Relaxed point defects in CaMg2Pd (Cmcm)

Each is one defect in a periodic cell, named by the atoms that it adds and removes. Nearby atoms may have rearranged, and its site needn't be the most stable one. Unless it was free, the lattice is the bulk crystal's, which may come from another functional.

One interstitial H atom (Ca4HMg8Pd4), relaxed in r2SCAN with the lattice free:
17
Lattice="-2.1507 -5.3211 0.0123 -4.237 10.6162 -0.0289 10.6529 -5.2624 -8.139" pbc="T T T"
Mg 6.389 -3.595 -7.683
Mg 4.245 1.663 -7.672
Pd 4.259 -2.832 -6.143
Pd 2.147 2.414 -6.096
Ca 4.238 4.696 -6.142
Ca 6.359 -0.567 -6.026
Mg 0.016 1.659 -4.564
Mg 2.161 -3.597 -4.537
H 3.029 -5.298 -4.048
Mg 4.302 -1.677 -3.59
Mg 2.151 3.609 -3.59
Ca -2.182 0.562 -2.125
Ca -0.039 -4.701 -1.985
Pd 2.147 -2.386 -2.031
Pd 0 2.79 -2.016
Mg -0.026 -1.684 -0.465
Mg -2.137 3.608 -0.467
